Relaxed structures: monolayer Bi2Se3 on Ta(111)

The learned potential PET-MAD placed the sheet on the contact. DFT then relaxed the sheet and the contact's outer planes.

The sheet on a slab of the contact (Bi18Se27Ta56), relaxed in r2SCAN+rVV10:
101
Lattice="12.3884 0 0 -6.1942 10.7287 0 0 0 29.4558" pbc="T T F"
Ta 7.079 1.022 7.044
Ta -0.885 2.554 7.044
Ta 3.54 4.087 7.044
Ta 7.964 5.62 7.044
Ta 0 7.152 7.044
Ta 4.424 8.685 7.044
Ta -3.539 10.218 7.044
Ta 0 0 7.75
Ta 4.424 1.533 7.75
Ta 8.849 3.065 7.75
Ta 0.885 4.598 7.75
Ta 5.309 6.131 7.75
Ta -2.655 7.663 7.75
Ta 1.77 9.196 7.75
Ta 9.734 0.511 8.517
Ta 1.77 2.044 8.517
Ta 6.194 3.576 8.517
Ta -1.77 5.109 8.517
Ta 2.655 6.642 8.517
Ta 7.079 8.174 8.517
Ta -0.885 9.707 8.517
Ta 7.079 1.022 9.625
Ta -0.885 2.554 9.625
Ta 3.54 4.087 9.625
Ta 7.964 5.62 9.625
Ta 0 7.152 9.625
Ta 4.424 8.685 9.625
Ta -3.539 10.218 9.625
Ta 0 0 10.539
Ta 4.424 1.533 10.539
Ta 8.849 3.065 10.539
Ta 0.885 4.598 10.539
Ta 5.309 6.131 10.539
Ta -2.655 7.663 10.539
Ta 1.77 9.196 10.539
Ta 9.734 0.511 11.413
Ta 1.77 2.044 11.413
Ta 6.194 3.576 11.413
Ta -1.77 5.109 11.413
Ta 2.655 6.642 11.413
Ta 7.079 8.174 11.413
Ta -0.885 9.707 11.413
Ta -0.859 2.609 12.26
Ta 7.094 1.036 12.409
Ta 3.513 4.087 12.395
Ta 7.958 5.58 12.389
Ta -0.03 7.13 12.392
Ta 4.469 8.712 12.415
Ta -3.584 10.295 12.445
Ta -0.062 0.231 13.335
Ta 5.217 6.028 13.346
Ta 4.508 1.569 13.389
Ta 9.023 3.036 13.398
Ta 0.959 4.654 13.439
Ta -2.715 7.843 13.375
Ta 1.815 8.972 13.368
Se 2.018 2.153 13.922
Se 6.576 3.685 13.978
Se -2.277 5.368 13.971
Se 7.148 7.582 13.956
Se -0.499 9.978 13.956
Se 9.101 0.466 14.078
Se -0.973 2.606 14.784
Se 3.855 7.951 14.805
Se 0.68 6.909 14.852
Bi 3.427 4.77 15.308
Bi -3.579 10.138 15.41
Bi 5.58 9.948 16.211
Bi 4.675 2.004 16.301
Bi -1.924 7.499 16.407
Bi 7.78 2.522 16.948
Bi 6.587 7.181 17.253
Bi 0.062 9.643 17.352
Bi 0.742 3.081 17.514
Se 0.617 0.618 18.679
Se 8.77 0.615 18.665
Se -1.389 4.203 18.766
Se -3.685 7.836 18.834
Se 6.721 4.149 18.858
Se 0.635 7.627 19.047
Se 4.61 7.619 18.999
Se 4.657 0.286 19.066
Se 2.676 4.107 19.069
Bi 10.825 1.747 20.59
Bi 6.71 1.755 20.721
Bi 8.835 5.327 20.769
Bi 2.615 1.751 20.913
Bi 0.513 5.227 20.892
Bi 4.68 5.386 20.902
Bi 2.536 8.924 20.864
Bi 6.716 8.939 20.894
Bi -1.483 8.843 21.008
Se 8.843 2.937 22.245
Se 4.694 10.203 22.338
Se 0.504 2.844 22.357
Se 4.697 2.872 22.401
Se 6.828 6.532 22.363
Se 2.665 6.592 22.403
Se 0.574 10.099 22.439
Se -1.543 6.329 22.484
Se -3.593 10.039 22.463

The sheet on a slab of the contact (Bi18Se27Ta63), relaxed in r2SCAN+rVV10:
108
Lattice="12.3884 0 0 -6.1942 10.7287 0 0 0 30.3879" pbc="T T F"
Ta 9.734 0.511 7.04
Ta 1.77 2.044 7.04
Ta 6.194 3.576 7.04
Ta -1.77 5.109 7.04
Ta 2.655 6.642 7.04
Ta 7.079 8.174 7.04
Ta -0.885 9.707 7.04
Ta 7.079 1.022 7.764
Ta -0.885 2.554 7.764
Ta 3.54 4.087 7.764
Ta 7.964 5.62 7.764
Ta 0 7.152 7.764
Ta 4.424 8.685 7.764
Ta -3.539 10.218 7.764
Ta 0 0 8.539
Ta 4.424 1.533 8.539
Ta 8.849 3.065 8.539
Ta 0.885 4.598 8.539
Ta 5.309 6.131 8.539
Ta -2.655 7.663 8.539
Ta 1.77 9.196 8.539
Ta 9.734 0.511 9.621
Ta 1.77 2.044 9.621
Ta 6.194 3.576 9.621
Ta -1.77 5.109 9.621
Ta 2.655 6.642 9.621
Ta 7.079 8.174 9.621
Ta -0.885 9.707 9.621
Ta 7.079 1.022 10.511
Ta -0.885 2.554 10.511
Ta 3.54 4.087 10.511
Ta 7.964 5.62 10.511
Ta 0 7.152 10.511
Ta 4.424 8.685 10.511
Ta -3.539 10.218 10.511
Ta 0 0 11.451
Ta 4.424 1.533 11.451
Ta 8.849 3.065 11.451
Ta 0.885 4.598 11.451
Ta 5.309 6.131 11.451
Ta -2.655 7.663 11.451
Ta 1.77 9.196 11.451
Ta 9.734 0.511 12.379
Ta 1.77 2.044 12.379
Ta 6.194 3.576 12.379
Ta -1.77 5.109 12.379
Ta 2.655 6.642 12.379
Ta 7.079 8.174 12.379
Ta -0.885 9.707 12.379
Ta -3.577 10.221 13.161
Ta 7.024 1.06 13.337
Ta -0.857 2.505 13.328
Ta 7.999 5.663 13.318
Ta 3.49 4.007 13.377
Ta -0.011 7.151 13.351
Ta 4.471 8.661 13.364
Ta 4.268 1.383 14.251
Ta 9.004 3.103 14.282
Ta 0.776 4.641 14.317
Ta 5.164 5.992 14.313
Ta -2.723 7.847 14.323
Ta 1.925 9.357 14.316
Ta -6.147 10.723 14.457
Se 1.57 2.243 14.889
Se 6.701 3.99 14.918
Se 2.29 6.87 14.907
Se 7.067 7.645 14.923
Se -2.107 5.437 14.962
Se -0.526 9.135 15.049
Se 8.031 0.938 15.697
Se -3.553 10.151 15.687
Se 4.312 9.537 15.779
Bi 11.022 2.18 16.221
Bi 3.634 4.127 16.355
Bi 5.463 1.459 17.101
Bi 0.325 4.746 17.227
Bi 5.104 6.901 17.349
Bi -1.689 7.152 17.895
Bi 7.355 3.709 18.167
Bi 2.25 7.58 18.274
Bi 1.462 0.707 18.449
Se 3.658 1.823 19.625
Se -0.439 8.911 19.615
Se 5.709 5.23 19.726
Se -4.648 9.03 19.692
Se -2.478 5.347 19.793
Se 7.967 1.794 19.924
Se -0.404 1.88 19.979
Se 1.877 5.495 19.983
Se 3.749 9.068 19.964
Bi -2.446 10.113 21.529
Bi -0.398 6.542 21.646
Bi 7.84 6.597 21.694
Bi 1.661 2.999 21.839
Bi 5.767 2.951 21.817
Bi 9.869 2.976 21.826
Bi 1.684 10.073 21.783
Bi 5.886 10.174 21.816
Bi 3.754 6.634 21.919
Se -2.5 7.79 23.178
Se 1.751 0.626 23.29
Se 5.691 0.584 23.267
Se 9.835 0.621 23.325
Se -0.351 4.239 23.326
Se 7.8 4.256 23.285
Se 3.78 4.212 23.383
Se 1.646 7.787 23.36
Se 5.947 7.838 23.4
